Relaxed point defects in HgBeS2 (I-42d)

Each is one defect in a periodic cell, named by the atoms that it adds and removes. Nearby atoms may have rearranged, and its site needn't be the most stable one. Unless it was free, the lattice is the bulk crystal's, which may come from another functional.

One S vacancy (Be12Hg12S23, charge +2), relaxed in r2SCAN:
47
Lattice="2.7405 -8.2216 -5.1142 2.7405 8.2216 -5.1142 8.2216 -2.7405 5.1142" pbc="T T T"
Hg 5.491 -2.743 -7.763
Be 8.469 -0.371 -7.319
Hg 5.212 2.945 -7.333
S 4.086 -4.473 -6.389
S 6.842 -1.06 -6.37
S 4.132 0.964 -6.408
Be 5.736 -5.12 -5.455
Hg 2.751 -2.682 -5.103
Be 5.507 -0.001 -5.102
Be 10.963 0.01 -5.083
Be 5.467 5.491 -5.086
Hg 8.262 -2.804 -5.028
Hg 8.214 2.719 -5.044
S 4.489 4.095 -3.856
S 6.436 -4.181 -3.803
S 11.922 -4.148 -3.819
S 4.491 -1.355 -3.842
S 9.98 -1.365 -3.83
S 6.489 1.36 -3.842
Hg 8.283 -5.499 -2.574
Be 5.459 -2.728 -2.589
Be 10.945 -2.74 -2.569
Hg 2.755 0.031 -2.603
Be 5.507 2.734 -2.582
Hg 8.227 -0.004 -2.538
S 9.594 -9.186 -1.272
S 6.868 -7.217 -1.262
S 4.118 -3.721 -1.261
S 9.581 -3.732 -1.297
S 6.831 -1.756 -1.304
S 1.387 -1.715 -1.288
S 4.139 1.743 -1.303
S 9.601 1.749 -1.297
S 6.863 3.748 -1.3
Hg 10.683 5.29 -0.308
Be 8.203 -2.748 -0.038
Hg 5.548 0.003 0
Hg 10.904 -0.01 0.033
Be 8.214 2.715 -0.027
S 9.219 -6.802 1.247
S 3.694 -1.287 1.248
S 7.21 -4.097 1.259
S 9.199 -1.393 1.269
S 7.244 1.355 1.269
Be 8.207 -5.469 2.528
Hg 5.445 -2.726 2.488
Be 8.241 -0.018 2.533

One S vacancy (Be12Hg12S23, charge -2), loosely relaxed in r2SCAN:
47
Lattice="2.7405 -8.2216 -5.1142 2.7405 8.2216 -5.1142 8.2216 -2.7405 5.1142" pbc="T T T"
Hg 6.392 0.009 -9.31
Hg 5.388 -2.631 -7.959
Be 8.149 -0.325 -7.573
S 4.069 -4.294 -6.547
S 4.218 0.96 -6.542
S 6.814 -1.178 -6.257
Hg 2.868 2.626 -5.328
Be 5.404 -5.139 -5.217
Hg 8.104 2.761 -5.167
Be 5.459 5.423 -5.176
Be 5.397 -0.036 -5.133
Hg 8.347 -2.808 -5.013
S 11.839 -4.033 -3.984
S 4.442 4.087 -3.861
S 6.482 -4.034 -3.818
S 4.395 -1.328 -3.786
S 9.972 -1.318 -3.815
S 6.393 1.343 -3.818
Hg 3.638 -5.48 -3.537
Be 10.979 -2.761 -2.569
Hg 8.191 0.024 -2.553
Be 10.937 2.705 -2.583
Hg 8.176 -5.501 -2.476
Be 5.423 -2.693 -2.509
Hg 2.54 0.008 -2.459
Be 5.389 2.731 -2.549
S 6.715 -7.282 -1.345
S 4.07 -3.746 -1.317
S 9.534 -3.71 -1.289
S 1.32 -1.795 -1.271
S 6.794 -1.69 -1.252
S 9.572 1.718 -1.254
S 6.828 3.703 -1.34
S 9.693 -9.207 -1.156
S 3.957 1.797 -1.205
Be 8.232 -8.191 -0.042
Be 8.172 -2.725 0.008
Be 8.16 2.731 -0.007
Hg 10.847 -5.47 0.138
Hg 5.347 0.011 0.069
S 9.187 -1.315 1.23
S 9.153 -6.887 1.293
S 7.184 -4.138 1.252
S 3.754 -1.505 1.338
S 7.135 1.363 1.267
Be 8.156 0.009 2.563
Hg 5.67 -2.689 2.733

One S vacancy (Be12Hg12S23, charge +1, atomic moments summing to 0.6 μB), relaxed in r2SCAN:
47
Lattice="2.7405 -8.2216 -5.1142 2.7405 8.2216 -5.1142 8.2216 -2.7405 5.1142" pbc="T T T"
Hg 5.452 -2.743 -7.837
Be 8.454 -0.396 -7.36
S 4.074 -4.444 -6.403
S 6.828 -1.077 -6.383
S 4.119 0.946 -6.404
Be 5.715 -5.123 -5.465
Be 5.425 5.46 -5.164
Be 5.484 -0.017 -5.101
Hg 8.14 2.817 -5.105
Hg 8.268 -2.792 -5.034
Hg 2.853 -7.893 -4.801
S 11.944 -4.086 -3.865
S 4.487 4.087 -3.867
S 6.431 -4.171 -3.825
S 9.978 -1.356 -3.825
S 4.46 -1.349 -3.818
S 6.489 1.351 -3.848
Hg 2.804 -5.73 -2.795
Hg 8.257 -5.519 -2.566
Be 5.413 -2.76 -2.575
Be 10.943 -2.774 -2.558
Be 5.497 2.724 -2.594
Hg 2.654 -0.031 -2.534
Hg 8.214 -0.011 -2.529
Be 10.948 2.784 -2.509
S 3.998 -3.816 -1.407
S 9.592 -9.159 -1.27
S 6.817 -7.217 -1.268
S 9.554 -3.741 -1.297
S 6.799 -1.768 -1.298
S 4.115 1.737 -1.318
S 9.593 1.737 -1.279
S 6.855 3.746 -1.308
S 1.278 -1.622 -1.147
Be 8.214 -8.163 0.02
Be 8.187 -2.742 -0.026
Hg 5.512 0.002 0.023
Hg 10.975 -0.033 -0.04
Be 8.231 2.754 -0.037
Hg 10.924 -5.43 0.068
S 9.206 -1.37 1.247
S 9.218 -6.824 1.316
S 7.21 -4.123 1.256
S 3.726 -1.371 1.252
S 7.24 1.379 1.252
Be 8.228 -0.002 2.523
Hg 5.561 -2.731 2.603

One S vacancy (Be12Hg12S23, charge -1, atomic moments summing to 0.7 μB), loosely relaxed in r2SCAN:
47
Lattice="2.7405 -8.2216 -5.1142 2.7405 8.2216 -5.1142 8.2216 -2.7405 5.1142" pbc="T T T"
Hg 5.393 -2.663 -7.925
Be 8.341 -0.303 -7.391
S 4.161 0.976 -6.493
S 4.054 -4.39 -6.444
S 6.792 -1.081 -6.357
Be 5.59 -5.146 -5.377
Be 5.429 5.458 -5.158
Be 5.4 0.005 -5.133
Hg 8.254 -2.778 -5.005
Hg 2.647 -2.788 -4.909
Hg 3.236 -7.998 -4.765
S 11.863 -4.063 -3.917
S 4.443 4.104 -3.856
S 6.417 -4.12 -3.814
S 9.953 -1.356 -3.809
S 4.428 -1.336 -3.813
S 6.428 1.362 -3.842
Hg 3.579 -5.856 -3.066
Hg 8.198 0.029 -2.553
Be 5.437 2.742 -2.579
Be 10.938 2.702 -2.584
Hg 8.233 -5.491 -2.499
Be 10.955 -2.775 -2.531
Be 5.408 -2.698 -2.525
Hg 2.588 0.006 -2.538
S 9.556 -3.751 -1.254
S 4.055 -3.71 -1.306
S 1.327 -1.775 -1.284
S 6.814 -1.721 -1.282
S 9.561 1.743 -1.267
S 4.051 1.76 -1.276
S 6.817 3.751 -1.324
S 9.606 -9.192 -1.244
S 6.799 -7.226 -1.244
Hg 11.048 -0.067 -0.199
Be 8.251 -8.199 0.023
Hg 5.378 -5.415 -0.033
Be 8.183 -2.741 0.001
Be 8.173 2.757 -0.018
Hg 5.436 -0.016 0.062
S 9.187 -1.324 1.227
S 7.189 -4.128 1.261
S 3.667 -1.358 1.293
S 7.173 1.377 1.254
S 9.219 -6.943 1.377
Be 8.168 -0.006 2.546
Hg 5.581 -2.7 2.668

One Hg vacancy (Be12Hg11S24, charge -2), loosely relaxed in r2SCAN:
47
Lattice="2.7405 -8.2216 -5.1142 2.7405 8.2216 -5.1142 8.2216 -2.7405 5.1142" pbc="T T T"
Hg 5.408 -2.586 -7.887
S 4.166 -4.438 -6.436
S 6.843 -0.979 -6.431
S 4.105 0.991 -6.422
Hg 8.208 -2.716 -5.167
Be 5.483 -5.507 -5.114
Hg 2.797 -2.755 -5.077
Be 5.463 -0.01 -5.133
Hg 2.756 2.694 -5.089
S 4.507 -6.965 -4.005
S 11.941 -4.006 -3.972
S 6.488 -4.097 -3.857
S 9.951 -1.355 -3.855
S 6.483 1.367 -3.858
S 4.464 -1.322 -3.791
S 4.48 4.103 -3.832
Hg 2.799 -5.668 -2.83
Be 5.476 -8.2 -2.64
Be 10.967 -2.783 -2.612
Be 5.465 -2.743 -2.57
Be 5.482 2.729 -2.579
Hg 8.226 -5.471 -2.542
Hg 8.229 0.008 -2.541
Be 11.012 2.742 -2.5
Hg 2.569 -0.039 -2.286
S 6.846 -7.226 -1.292
S 4.078 -3.784 -1.35
S 9.603 -3.74 -1.266
S 6.852 -1.759 -1.277
S 4.135 1.728 -1.29
S 9.588 1.725 -1.258
S 6.857 3.736 -1.307
S 9.706 -9.213 -1.148
S 1.278 -1.757 -1.14
Be 2.725 -2.771 -0.057
Be 8.264 -8.217 -0.05
Hg 5.482 -5.433 -0.04
Be 8.226 -2.757 0.018
Be 8.217 2.772 0.03
Hg 5.454 -0.042 0.079
S 9.225 -6.858 1.292
S 7.237 -4.13 1.297
S 3.767 -1.455 1.313
S 9.208 -1.371 1.3
S 7.22 1.365 1.278
Be 8.194 -0.001 2.616
Hg 5.653 -2.671 2.781

One Be vacancy (Be11Hg12S24, charge -2), loosely relaxed in r2SCAN:
47
Lattice="2.7405 -8.2216 -5.1142 2.7405 8.2216 -5.1142 8.2216 -2.7405 5.1142" pbc="T T T"
Hg 5.495 -0.023 -10.182
Hg 5.526 -2.659 -7.588
Hg 5.443 2.615 -7.546
S 6.886 -0.923 -6.478
S 4.119 -4.462 -6.418
S 4.04 0.944 -6.42
Hg 8.122 -2.638 -5.225
Be 5.483 -5.474 -5.142
Be 5.477 5.438 -5.137
Hg 8.166 2.664 -4.969
Hg 2.797 -2.746 -4.935
S 4.514 -6.852 -3.872
S 6.48 -4.112 -3.853
S 9.906 -1.341 -3.871
S 11.927 -4.086 -3.836
S 4.542 -1.426 -3.817
S 6.418 1.399 -3.798
S 4.472 4.114 -3.841
Hg 2.843 -0.034 -2.66
Be 5.514 -8.286 -2.623
Be 10.913 -2.669 -2.586
Hg 8.142 0.05 -2.634
Be 5.536 2.777 -2.556
Hg 8.216 -5.44 -2.513
Be 5.419 -2.787 -2.547
Be 10.965 2.727 -2.544
S 9.602 -9.211 -1.27
S 6.852 -7.218 -1.315
S 4.102 -3.817 -1.269
S 9.609 -3.748 -1.265
S 6.86 -1.789 -1.281
S 1.382 -1.741 -1.288
S 4.125 1.773 -1.289
S 9.588 1.756 -1.261
S 6.849 3.786 -1.236
Hg 10.993 -0.053 -0.1
Hg 5.524 0.021 -0.071
Be 8.196 -8.21 -0.021
Be 8.235 -2.753 -0.003
Be 8.227 2.759 0.006
S 3.795 -1.392 1.206
S 9.202 -6.87 1.282
S 7.236 -4.127 1.278
S 9.221 -1.387 1.299
S 7.231 1.38 1.279
Hg 5.496 -2.737 2.568
Be 8.236 0.002 2.552

One interstitial S atom (Be12Hg12S25, charge -2), loosely relaxed in r2SCAN:
49
Lattice="2.7405 -8.2216 -5.1142 2.7405 8.2216 -5.1142 8.2216 -2.7405 5.1142" pbc="T T T"
Hg 5.769 -2.603 -7.426
S 4.148 1.023 -6.486
S 6.993 -0.953 -6.272
S 3.609 -4.826 -5.661
Hg 8.1 2.736 -5.183
Hg 3.042 2.802 -5.229
Be 5.446 -5.509 -5.055
Hg 8.423 -2.904 -5.095
Be 5.475 0.049 -5.14
Be 10.92 -0.013 -5.105
Hg 2.749 8.189 -5.124
S 4.831 4.237 -3.968
S 6.468 -4.076 -3.889
S 4.467 -1.301 -3.899
S 6.449 1.372 -3.854
S 4.578 -7 -3.77
S 11.886 -3.955 -3.838
S 9.866 -1.288 -3.797
Hg 2.741 -5.381 -2.866
Be 5.481 -2.685 -2.655
Hg 2.633 0.082 -2.733
Be 5.584 -8.307 -2.571
Hg 8.138 -5.473 -2.573
Be 10.901 -2.66 -2.597
Be 5.506 2.846 -2.646
Hg 8.137 5.377 -2.459
Hg 8.158 0.062 -2.437
S 4.135 -3.717 -1.461
S 1.376 -1.726 -1.362
S 3.977 1.87 -1.426
S 9.454 -9.326 -1.283
S 6.842 -7.239 -1.284
S 9.501 -3.668 -1.336
S 6.757 -1.706 -1.304
S 9.592 1.77 -1.332
S 6.842 3.603 -1.284
Hg 11.017 -5.322 -0.322
Be 2.876 -2.668 -0.149
Hg 5.361 0.209 -0.07
Be 8.047 -2.79 -0.016
Be 8.787 2.344 0.556
S 9.104 -6.777 1.209
S 7.095 -4.177 1.202
S 8.988 -1.508 1.237
S 3.843 -1.353 1.192
S 7.105 1.32 1.36
S 9.994 1.167 1.8
Be 8.151 -5.473 2.496
Be 8.262 -0.003 2.638

One interstitial S atom (Be12Hg12S25, charge -1, atomic moments summing to 0.7 μB), loosely relaxed in r2SCAN:
49
Lattice="2.7405 -8.2216 -5.1142 2.7405 8.2216 -5.1142 8.2216 -2.7405 5.1142" pbc="T T T"
Hg 5.919 -2.461 -7.482
S 4.145 0.984 -6.466
S 7.056 -0.857 -6.261
S 3.658 -4.771 -6.062
Hg 3.127 2.894 -5.334
Hg 8.129 2.732 -5.156
Be 5.397 -5.52 -5.143
Hg 8.425 -2.889 -5.111
Be 5.481 0.04 -5.128
Be 10.89 -0.019 -5.098
S 6.428 -4.077 -3.966
S 4.901 4.214 -4.013
S 4.442 -1.319 -3.912
S 4.505 -6.929 -3.843
S 11.848 -4.001 -3.785
S 9.861 -1.294 -3.775
S 6.462 1.356 -3.834
S 1.968 3.936 -3.199
Hg 2.598 0.126 -2.757
Hg 2.767 -5.428 -2.741
Be 5.479 -2.702 -2.688
Be 5.59 -8.188 -2.589
Hg 8.154 -5.398 -2.626
Be 10.876 -2.684 -2.558
Be 10.918 2.748 -2.562
Be 5.518 2.832 -2.642
Hg 8.027 5.35 -2.554
Hg 8.17 0.06 -2.437
S 4.167 -3.714 -1.451
S 1.398 -1.715 -1.359
S 3.994 1.846 -1.442
S 6.884 -7.169 -1.305
S 9.48 -3.672 -1.3
S 6.754 -1.726 -1.321
S 6.835 3.594 -1.276
S 9.371 -9.427 -1.21
S 9.602 1.75 -1.235
Be 2.913 -2.631 -0.16
Hg 5.42 0.197 -0.174
Hg 10.898 -5.36 -0.118
Be 8.042 -2.774 0.003
Hg 10.924 5.348 0.029
Be 8.828 2.26 0.717
S 8.965 -1.426 1.222
S 3.833 -1.274 1.182
S 9.151 -6.831 1.256
S 7.116 -4.177 1.254
S 7.099 1.281 1.393
Be 7.928 -0.224 2.637

One interstitial Hg atom (Be12Hg13S24, charge +2), relaxed in r2SCAN:
49
Lattice="2.7405 -8.2216 -5.1142 2.7405 8.2216 -5.1142 8.2216 -2.7405 5.1142" pbc="T T T"
Be 8.22 -0.01 -7.662
Hg 5.276 -2.664 -7.545
S 4.263 0.788 -6.639
S 4.05 -4.504 -6.362
S 6.883 -1.068 -6.408
Hg 4.107 2.665 -5.274
Be 5.512 -0.116 -5.165
Be 5.472 -5.477 -5.122
Be 10.892 0.002 -5.071
Hg 8.176 2.74 -5.126
Hg 8.157 -2.778 -5.046
S 4.505 -6.896 -3.886
S 11.877 -4.084 -3.851
S 4.483 -1.415 -3.873
S 6.402 1.383 -3.859
S 6.425 -4.122 -3.803
S 9.907 -1.365 -3.804
S 4.541 4.33 -3.698
Hg 2.921 -5.314 -2.894
Hg 8.032 -0.127 -2.762
Be 10.834 -2.769 -2.569
Hg 8.108 -5.458 -2.454
Be 5.454 -2.744 -2.535
Hg 2.911 -0.047 -2.47
Be 5.497 2.798 -2.497
S 9.387 1.946 -1.451
S 4.086 -3.71 -1.255
S 1.378 -1.703 -1.276
S 4.107 1.803 -1.291
S 6.796 3.816 -1.253
S 9.511 -9.219 -1.184
S 6.798 -7.239 -1.236
S 9.519 -3.719 -1.244
S 6.784 -1.734 -1.228
Hg 10.889 -5.448 -0.014
Be 8.1 -2.809 0.03
Be 2.786 -2.624 0.009
Hg 5.482 0.092 0.048
Hg 9.539 0.127 -0.003
Be 8.098 2.839 0.011
Hg 10.919 5.454 0.003
S 9.168 -6.846 1.308
S 7.142 -4.145 1.299
S 3.775 -1.301 1.28
S 7.179 1.423 1.349
S 9.051 -1.571 1.508
Be 8.262 -5.426 2.549
Hg 5.457 -2.7 2.574
Be 8.085 -0.007 2.68

One interstitial Hg atom (Be12Hg13S24, charge +1, atomic moments summing to 0.7 μB), loosely relaxed in r2SCAN:
49
Lattice="2.7405 -8.2216 -5.1142 2.7405 8.2216 -5.1142 8.2216 -2.7405 5.1142" pbc="T T T"
Hg 5.359 -2.735 -7.659
Be 8.229 -0.004 -7.66
S 4.369 0.744 -6.703
S 4.055 -4.493 -6.37
S 6.904 -1.082 -6.407
Hg 4.034 2.663 -5.296
Be 5.521 -0.121 -5.184
Be 5.474 -5.471 -5.124
Hg 8.171 -2.754 -5.055
Hg 8.138 2.72 -5.113
Be 10.872 0.007 -5.042
S 4.509 -6.885 -3.887
S 11.89 -4.12 -3.856
S 4.47 -1.395 -3.868
S 6.384 1.366 -3.86
S 6.425 -4.116 -3.798
S 9.92 -1.368 -3.768
S 4.653 4.351 -3.664
Hg 2.889 -5.338 -2.845
Hg 8.077 -0.078 -2.695
Be 10.898 -2.772 -2.551
Hg 2.816 0.006 -2.556
Hg 8.136 -5.44 -2.455
Be 5.449 -2.732 -2.541
Be 5.508 2.801 -2.495
Hg 8.191 5.508 -2.533
S 9.3 1.972 -1.488
S 4.085 -3.701 -1.266
S 1.358 -1.729 -1.268
S 4.09 1.801 -1.314
S 9.482 -9.212 -1.155
S 6.802 -7.224 -1.234
S 9.542 -3.692 -1.221
S 6.781 -1.724 -1.243
S 6.788 3.815 -1.215
Hg 10.892 -5.467 -0.009
Be 8.079 -2.796 0.034
Be 2.798 -2.616 0.013
Hg 5.482 0.118 0.023
Hg 9.666 0.093 0.011
Be 8.106 2.816 0.008
Hg 10.921 5.452 -0.007
S 9.153 -6.837 1.325
S 7.112 -4.157 1.265
S 3.8 -1.274 1.267
S 7.181 1.414 1.351
S 8.925 -1.6 1.569
Be 8.194 -5.434 2.568
Be 8.068 -0.01 2.696

One interstitial Be atom (Be13Hg12S24, charge +2), relaxed in r2SCAN:
49
Lattice="2.7405 -8.2216 -5.1142 2.7405 8.2216 -5.1142 8.2216 -2.7405 5.1142" pbc="T T T"
Hg 5.472 0.029 -10.193
Hg 5.422 -2.68 -7.598
S 4.178 0.915 -6.502
S 4.107 -4.477 -6.39
S 6.886 -1.005 -6.401
Be 5.51 -0.036 -5.154
Be 5.47 -5.474 -5.121
Hg 8.239 -2.766 -5.142
Hg 8.194 2.754 -5.079
Hg 3.243 2.603 -5.049
S 4.511 -6.861 -3.861
S 6.455 -4.075 -3.875
S 11.956 -4.094 -3.855
S 4.481 -1.375 -3.877
S 9.969 -1.375 -3.862
S 6.452 1.375 -3.854
S 4.514 4.203 -3.761
Hg 8.154 -0.084 -2.744
Be 5.482 -8.225 -2.578
Hg 2.817 -5.447 -2.618
Be 10.929 -2.756 -2.602
Be 5.462 -2.728 -2.585
Be 5.514 2.762 -2.554
Hg 2.911 -0.103 -2.356
Hg 7.971 -5.307 -2.288
S 9.591 -9.22 -1.274
S 6.844 -7.24 -1.277
S 4.116 -3.723 -1.283
S 9.601 -3.737 -1.274
S 1.348 -1.733 -1.282
S 6.827 -1.73 -1.271
S 4.118 1.786 -1.291
S 6.873 3.755 -1.304
S 9.555 1.624 -1.172
Be 8.226 -8.223 -0.013
Hg 10.944 -5.502 0.03
Be 8.202 -2.752 -0.022
Be 2.754 -2.729 -0.018
Hg 5.399 0.003 0.009
Be 8.204 2.836 -0.014
Be 8.678 0.41 0.204
S 9.226 -1.279 1.191
S 9.216 -6.878 1.288
S 7.238 -4.122 1.289
S 3.738 -1.376 1.278
S 7.241 1.373 1.261
Be 8.293 -5.473 2.5
Hg 5.502 -2.716 2.549
Be 8.212 -0.003 2.639

S in place of one Hg atom (Be12Hg11S25, charge +2), loosely relaxed in r2SCAN:
48
Lattice="2.7405 -8.2216 -5.1142 2.7405 8.2216 -5.1142 8.2216 -2.7405 5.1142" pbc="T T T"
Hg 5.495 -2.729 -7.697
Be 8.241 -0.187 -7.628
Hg 5.213 2.871 -7.454
S 4.092 -4.465 -6.419
S 6.846 -1.062 -6.354
S 4.098 0.966 -6.391
Be 5.545 -5.361 -5.304
Hg 8.224 -2.821 -5.057
Be 5.497 -0.011 -5.121
Hg 8.203 2.751 -5.056
Be 5.58 5.46 -4.995
S 4.276 -7.185 -4.034
S 11.994 -4.12 -3.862
S 4.465 -1.382 -3.854
S 9.953 -1.355 -3.863
S 6.382 -4.191 -3.822
S 6.466 1.36 -3.839
S 4.479 4.097 -3.839
Hg 2.864 0.171 -2.754
Be 5.444 -2.752 -2.569
Be 10.968 -2.716 -2.612
Hg 8.203 -0.024 -2.577
Be 5.503 2.738 -2.569
Be 10.853 2.76 -2.606
Hg 8.206 -5.499 -2.543
Hg 8.332 5.516 -2.35
S 9.557 -9.088 -1.261
S 6.765 -7.202 -1.327
S 4.06 -3.741 -1.295
S 9.585 -3.731 -1.339
S 6.829 -1.762 -1.301
S 4.156 1.733 -1.251
S 9.598 1.746 -1.302
S 6.862 3.742 -1.296
S 1.436 -1.611 -1.124
S 0.359 -0.116 -0.076
Be 8.241 2.748 -0.061
Be 8.157 -8.166 -0.021
Hg 10.942 -5.454 -0.05
Be 8.212 -2.749 -0.042
Hg 10.912 0.011 0.024
Hg 5.546 -0.026 0.056
S 9.178 -6.762 1.259
S 7.201 -4.067 1.279
S 3.832 -1.426 1.346
S 9.178 -1.375 1.276
S 7.258 1.43 1.279
Be 8.197 0.03 2.55

S in place of one Hg atom (Be12Hg11S25, charge +1, atomic moments summing to 0.7 μB), loosely relaxed in r2SCAN:
48
Lattice="2.7405 -8.2216 -5.1142 2.7405 8.2216 -5.1142 8.2216 -2.7405 5.1142" pbc="T T T"
Hg 5.427 -2.661 -7.783
Be 8.251 -0.128 -7.662
Hg 5.251 2.829 -7.479
S 4.121 -4.48 -6.445
S 6.842 -1.034 -6.409
S 4.083 0.957 -6.402
Be 5.491 -5.478 -5.247
Hg 8.182 -2.789 -5.101
Be 5.503 -0.016 -5.143
Be 10.888 0.057 -5.113
Hg 8.223 2.752 -5.056
Be 5.578 5.451 -5.006
S 4.46 -7.062 -4.036
S 11.879 -4.11 -3.865
S 4.489 -1.4 -3.884
S 6.46 1.368 -3.852
S 6.397 -4.197 -3.841
S 9.917 -1.35 -3.849
S 4.466 4.11 -3.839
Hg 2.876 0.151 -2.781
Hg 8.225 -5.481 -2.565
Be 5.461 -2.768 -2.586
Be 10.918 -2.744 -2.607
Hg 8.19 0.001 -2.559
Be 5.486 2.744 -2.577
Be 10.862 2.778 -2.578
Hg 8.348 5.519 -2.26
S 6.784 -7.191 -1.314
S 4.076 -3.756 -1.304
S 9.567 -3.736 -1.29
S 6.824 -1.771 -1.305
S 4.161 1.728 -1.282
S 9.587 1.767 -1.275
S 6.839 3.735 -1.289
S 9.569 -9.087 -1.194
S 1.525 -1.606 -1.156
Hg 10.96 -5.503 -0.079
S 0.524 -0.07 -0.078
Be 8.193 -2.752 -0.02
Hg 5.489 -0.054 0.047
Hg 10.911 0.01 0.02
Be 8.189 2.74 -0.011
S 9.175 -6.757 1.287
S 7.186 -4.058 1.311
S 9.169 -1.378 1.284
S 7.211 1.368 1.267
S 3.836 -1.452 1.365
Be 8.176 0.019 2.579

S in place of one Hg atom (Be12Hg11S25, charge +3, atomic moments summing to 0.7 μB), relaxed in r2SCAN:
48
Lattice="2.7405 -8.2216 -5.1142 2.7405 8.2216 -5.1142 8.2216 -2.7405 5.1142" pbc="T T T"
Hg 5.526 -2.775 -7.652
Be 8.251 -0.246 -7.579
Hg 5.221 2.89 -7.384
S 4.062 -4.47 -6.406
S 4.106 0.957 -6.373
S 6.858 -1.096 -6.308
Be 5.623 -5.238 -5.373
Be 5.501 -0.023 -5.11
Be 10.878 0.077 -5.057
Hg 8.248 -2.839 -5.018
Hg 8.189 2.766 -5.007
Be 5.564 5.451 -4.966
S 4.146 -7.316 -3.963
S 12.126 -4.097 -3.92
S 9.97 -1.365 -3.852
S 6.38 -4.175 -3.809
S 4.453 -1.367 -3.837
S 6.486 1.347 -3.839
S 4.481 4.073 -3.834
Hg 2.856 0.204 -2.774
Hg 8.214 -5.475 -2.551
Be 5.433 -2.733 -2.565
Be 11.012 -2.688 -2.62
Hg 8.197 -0.053 -2.57
Be 5.515 2.732 -2.567
Be 10.826 2.729 -2.638
Hg 8.299 5.454 -2.448
S 9.426 -9.009 -1.386
S 9.629 -3.724 -1.367
S 6.806 -7.225 -1.329
S 4.06 -3.703 -1.274
S 6.826 -1.764 -1.297
S 9.594 1.72 -1.332
S 6.872 3.739 -1.285
S 4.161 1.745 -1.246
S 1.346 -1.622 -1.077
Be 8.236 -2.737 -0.078
Be 8.278 2.744 -0.098
Hg 10.937 -5.428 -0.023
S 0.251 -0.184 -0.049
Hg 5.562 0.003 0.034
Hg 10.911 0.013 0.017
S 7.226 -4.076 1.237
S 9.201 -6.766 1.271
S 3.836 -1.41 1.324
S 9.166 -1.37 1.268
S 7.272 1.474 1.255
Be 8.207 0.068 2.497

S in place of one Be atom (Be11Hg12S25, charge +2), loosely relaxed in r2SCAN:
48
Lattice="2.7405 -8.2216 -5.1142 2.7405 8.2216 -5.1142 8.2216 -2.7405 5.1142" pbc="T T T"
Be 8.225 -0.078 -7.653
Hg 5.588 -2.649 -7.527
S 4.136 -4.471 -6.402
S 6.878 -0.923 -6.362
S 4.109 1.069 -6.417
Hg 8.222 -2.661 -5.282
Be 5.467 -5.453 -5.069
Be 11.005 -0.035 -5.1
Be 5.488 5.463 -5.08
Hg 13.594 -2.737 -4.978
S 4.597 0.583 -4.346
S 4.387 -1.39 -3.864
S 4.505 -6.886 -3.833
S 11.951 -4.204 -3.795
S 6.491 -4.061 -3.85
S 10.068 -1.454 -3.844
S 6.429 1.324 -3.797
S 4.489 4.095 -3.833
Hg 8.199 -5.495 -2.683
Hg 2.89 -5.371 -2.724
Be 10.934 -2.872 -2.56
Be 5.62 -2.753 -2.499
Hg 8.412 -0.194 -2.471
Be 5.437 2.776 -2.508
Hg 8.222 5.487 -2.53
Hg 2.428 0.099 -2.144
S 9.49 1.792 -1.389
S 9.618 -9.226 -1.279
S 6.887 -7.27 -1.278
S 4.145 -3.681 -1.295
S 9.544 -3.737 -1.279
S 6.833 3.73 -1.277
S 1.295 -1.82 -1.193
S 6.87 -1.701 -1.241
S 4.081 1.756 -1.233
Hg 10.759 -5.626 -0.277
Hg 5.713 -5.358 -0.285
Be 8.234 -2.717 0.034
Be 8.174 2.734 -0.005
Hg 5.449 0.007 0.07
Hg 10.826 0.255 0.064
S 9.211 -6.882 1.321
S 7.242 -4.076 1.293
S 3.75 -1.394 1.275
S 9.255 -1.337 1.268
S 7.226 1.35 1.269
Be 8.211 -5.469 2.532
Be 8.23 -0.007 2.551

S in place of one Be atom (Be11Hg12S25, charge +4), loosely relaxed in r2SCAN:
48
Lattice="2.7405 -8.2216 -5.1142 2.7405 8.2216 -5.1142 8.2216 -2.7405 5.1142" pbc="T T T"
Hg 5.5 -2.902 -7.744
S 6.767 -0.967 -6.57
S 4.07 -4.437 -6.373
S 5.18 0.302 -6.434
Be 5.447 -5.424 -5.105
Hg 13.553 -2.685 -5.119
Hg 8.279 -2.961 -4.929
S 4.828 0.511 -4.424
S 4.442 -6.821 -3.892
S 11.956 -4.185 -3.864
S 9.957 -1.395 -3.892
S 4.543 4.037 -3.908
S 6.418 -4.055 -3.791
S 4.341 -1.325 -3.644
S 6.515 1.315 -3.609
Be 10.672 -3.006 -2.857
Hg 2.925 -5.18 -2.845
Be 5.481 -8.14 -2.638
Hg 8.176 -5.537 -2.611
Be 5.586 -2.683 -2.451
Be 5.443 2.785 -2.47
Hg 8.42 -0.189 -2.314
Hg 2.474 0.112 -2.126
S 9.559 -9.166 -1.305
S 6.792 -7.219 -1.262
S 9.587 -3.657 -1.275
S 4.125 -3.646 -1.267
S 9.522 1.786 -1.348
S 6.86 3.784 -1.334
S 1.268 -1.784 -1.185
S 6.851 -1.692 -1.179
S 4.071 1.813 -1.23
Hg 10.739 -5.559 -0.245
Hg 5.66 -5.311 -0.199
Be 8.163 2.744 -0.054
Be 8.21 -8.216 -0.04
Be 2.719 -2.699 0.011
Be 8.215 -2.701 0.046
Hg 5.421 0.046 0.07
Hg 10.731 0.271 0.256
S 9.154 -6.877 1.314
S 7.246 -4.063 1.311
S 3.686 -1.344 1.29
S 9.232 -1.345 1.318
S 7.203 1.4 1.259
Hg 5.482 -2.664 2.509
Be 8.178 0.031 2.548
Be 8.204 -5.455 2.551
